Relaxed structures: Fm-3m Ca(111) on C2/m Ni3Sn4(20-1)

4 cells of Ca(111) on 2 of Ni3Sn4(20-1), with [10-1] along [010]; the film is strained by +2.9% and +1.1% in the plane and −0.5% along its normal. The learned potential PET-MAD placed the film on the substrate, for up to three pairs of terminations. DFT then relaxed up to 6 Å on each side of the interface, with the rest of the substrate held and the rest of the film rigid, and the same atoms of each slab alone.

The interface (Ca16Ni18Sn24), relaxed in r2SCAN+rVV10:
58
Lattice="4.0406 0 0 0 13.7585 0 0 0 38.4" pbc="T T F"
Sn 2.016 2.363 7.623
Sn 4.036 9.242 7.623
Sn 4.039 4.742 7.839
Sn 2.019 11.621 7.839
Sn 2.017 6.811 9.196
Sn 4.038 13.69 9.196
Ni 2.021 4.158 9.603
Ni 0.001 11.037 9.603
Ni 2.021 1.39 9.96
Ni 0 8.269 9.96
Ni 0.001 5.6 10.454
Ni 2.021 12.479 10.454
Sn 0.001 2.888 10.588
Sn 2.021 9.768 10.588
Sn 2.021 5.071 12.049
Sn 0.001 11.951 12.049
Sn 2.019 0.519 12.318
Sn 4.04 7.398 12.318
Sn 0 2.696 13.624
Sn 2.02 9.576 13.624
Ni 2.02 6.855 13.957
Ni 0 13.734 13.957
Ni 2.02 4.15 14.373
Ni 0 11.029 14.373
Ni 2.02 1.445 14.742
Ni 0 8.325 14.742
Sn 0 5.611 15.206
Sn 2.021 12.491 15.206
Sn 0 0.906 16.386
Sn 2.021 7.785 16.385
Sn 2.019 3.233 16.707
Sn 0.001 10.112 16.707
Ni 4.038 2.624 18.29
Ni 2.023 9.503 18.289
Sn 0.002 5.388 18.373
Sn 2.019 12.268 18.372
Ni 4.039 0.041 18.73
Ni 2.022 6.92 18.729
Ni 2.022 4.126 19.148
Ni 4.039 11.005 19.147
Sn 2.016 1.514 19.585
Sn 0.003 8.393 19.584
Ca 0.005 3.339 21.209
Ca 2.013 10.216 21.206
Ca 2.015 6.446 21.371
Ca 0.002 13.322 21.374
Ca 1.296 1.447 24.448
Ca 0.66 8.326 24.43
Ca 3.027 4.867 24.627
Ca 2.965 11.751 24.627
Ca 2.998 0.312 27.692
Ca 0.977 3.752 27.692
Ca 2.998 7.192 27.692
Ca 0.977 10.631 27.692
Ca 2.998 2.656 30.785
Ca 0.978 6.095 30.785
Ca 2.998 9.535 30.785
Ca 0.978 12.975 30.785

The strained slab of Fm-3m Ca(111) alone (Ca16), relaxed in r2SCAN+rVV10:
16
Lattice="4.0406 0 0 0 13.7585 0 0 0 22.4" pbc="T T F"
Ca 2.995 2.489 6.52
Ca 0.975 5.928 6.52
Ca 2.995 9.368 6.52
Ca 0.975 12.808 6.52
Ca 0.973 1.394 9.614
Ca 2.994 4.833 9.614
Ca 0.973 8.273 9.614
Ca 2.994 11.713 9.614
Ca 2.994 0.288 12.787
Ca 0.973 3.727 12.787
Ca 2.994 7.167 12.787
Ca 0.973 10.607 12.787
Ca 2.994 2.631 15.88
Ca 0.974 6.071 15.88
Ca 2.994 9.51 15.88
Ca 0.974 12.95 15.88

The interface (Ca16Ni18Sn24), relaxed in r2SCAN+rVV10:
58
Lattice="4.0406 0 0 0 13.7585 0 0 0 38.4" pbc="T T F"
Sn 0.001 4.444 7.338
Sn 2.022 11.323 7.338
Sn 2.02 6.759 8.556
Sn 0 13.638 8.556
Ni 2.021 4.13 8.987
Ni 0.001 11.009 8.987
Ni 2.021 1.385 9.266
Ni 0.001 8.264 9.266
Ni 0.001 5.607 9.807
Ni 2.021 12.486 9.807
Sn 0.001 2.829 9.943
Sn 2.021 9.708 9.943
Sn 2.021 5.059 11.39
Sn 0.001 11.938 11.39
Sn 2.02 0.51 11.639
Sn 0 7.389 11.639
Sn 0 2.696 12.958
Sn 2.02 9.576 12.958
Ni 2.02 6.855 13.29
Ni 0 13.734 13.29
Ni 2.02 4.15 13.707
Ni 0 11.029 13.707
Ni 2.02 1.445 14.123
Ni 0 8.324 14.123
Sn 0 5.603 14.456
Sn 2.02 12.482 14.456
Sn 0 0.928 15.73
Sn 2.021 7.807 15.73
Sn 2.021 3.233 16.076
Sn 0.001 10.112 16.076
Sn 4.04 5.43 17.494
Sn 2.023 12.309 17.494
Ni 0 2.626 17.692
Ni 2.022 9.506 17.693
Ni 2.021 6.876 18.036
Ni 0.001 13.754 18.036
Ni 2.018 4.14 18.529
Ni 0.005 11.02 18.53
Sn 2.018 1.444 19.015
Sn 0.004 8.323 19.015
Sn 4.034 3.794 20.105
Sn 2.03 10.678 20.106
Ca 2.047 6.379 20.84
Ca 4.018 13.261 20.841
Ca 1.984 2.559 22.127
Ca 0.042 9.436 22.124
Ca 0.385 4.955 24.537
Ca 1.645 11.833 24.532
Ca 3.572 1.259 25.015
Ca 2.5 8.14 25.015
Ca 1.021 0.014 28.003
Ca 3.041 3.454 28.003
Ca 1.021 6.893 28.003
Ca 3.041 10.333 28.003
Ca 1.022 2.357 31.096
Ca 3.042 5.797 31.096
Ca 1.022 9.237 31.096
Ca 3.042 12.676 31.096

The interface (Ca16Ni18Sn24), relaxed in r2SCAN+rVV10:
58
Lattice="4.0406 0 0 0 13.7585 0 0 0 38.4" pbc="T T F"
Sn 2.018 3.965 7.47
Sn 4.038 10.845 7.47
Ni 2.019 1.422 8.012
Ni 4.039 8.301 8.012
Ni 4.038 5.493 8.125
Ni 2.018 12.372 8.125
Sn 4.039 0.121 8.594
Sn 2.019 7 8.594
Ni 4.038 2.889 8.651
Ni 2.018 9.768 8.651
Sn 2.019 2.338 10.295
Sn 4.039 9.218 10.295
Sn 4.04 4.696 10.501
Sn 2.02 11.575 10.501
Sn 2.02 6.846 11.738
Sn 4.04 13.726 11.738
Ni 2.02 4.125 12.158
Ni 0 11.004 12.158
Ni 2.02 1.42 12.574
Ni 0 8.3 12.574
Ni 0 5.595 12.991
Ni 2.02 12.474 12.991
Sn 0 2.874 13.324
Sn 2.02 9.753 13.324
Sn 2.02 5.117 14.55
Sn 4.04 11.942 14.684
Sn 4.039 7.41 14.884
Sn 2.018 0.461 14.967
Sn 4.038 2.669 16.229
Sn 2.018 9.615 16.349
Ni 2.018 6.85 16.486
Ni 4.038 13.718 16.651
Ni 2.018 4.146 16.802
Ni 4.038 11.07 17.102
Ni 4.038 8.256 17.325
Ni 2.018 1.532 17.419
Sn 4.038 5.538 17.67
Sn 2.018 12.542 18.093
Sn 2.018 7.494 19.036
Sn 4.037 1.086 19.087
Sn 2.017 3.52 19.191
Sn 4.038 9.792 19.323
Ca 4.036 5.425 21.048
Ca 4.035 12.292 21.092
Ca 2.016 1.695 21.611
Ca 2.016 8.996 21.789
Ca 2.012 6.314 24.594
Ca 2.012 13.126 24.596
Ca 4.033 2.885 24.715
Ca 4.033 9.789 24.839
Ca 4.032 0.52 27.832
Ca 2.012 3.959 27.832
Ca 4.032 7.399 27.832
Ca 2.012 10.839 27.832
Ca 2.013 1.616 30.925
Ca 4.033 5.056 30.925
Ca 2.013 8.495 30.925
Ca 4.033 11.935 30.925
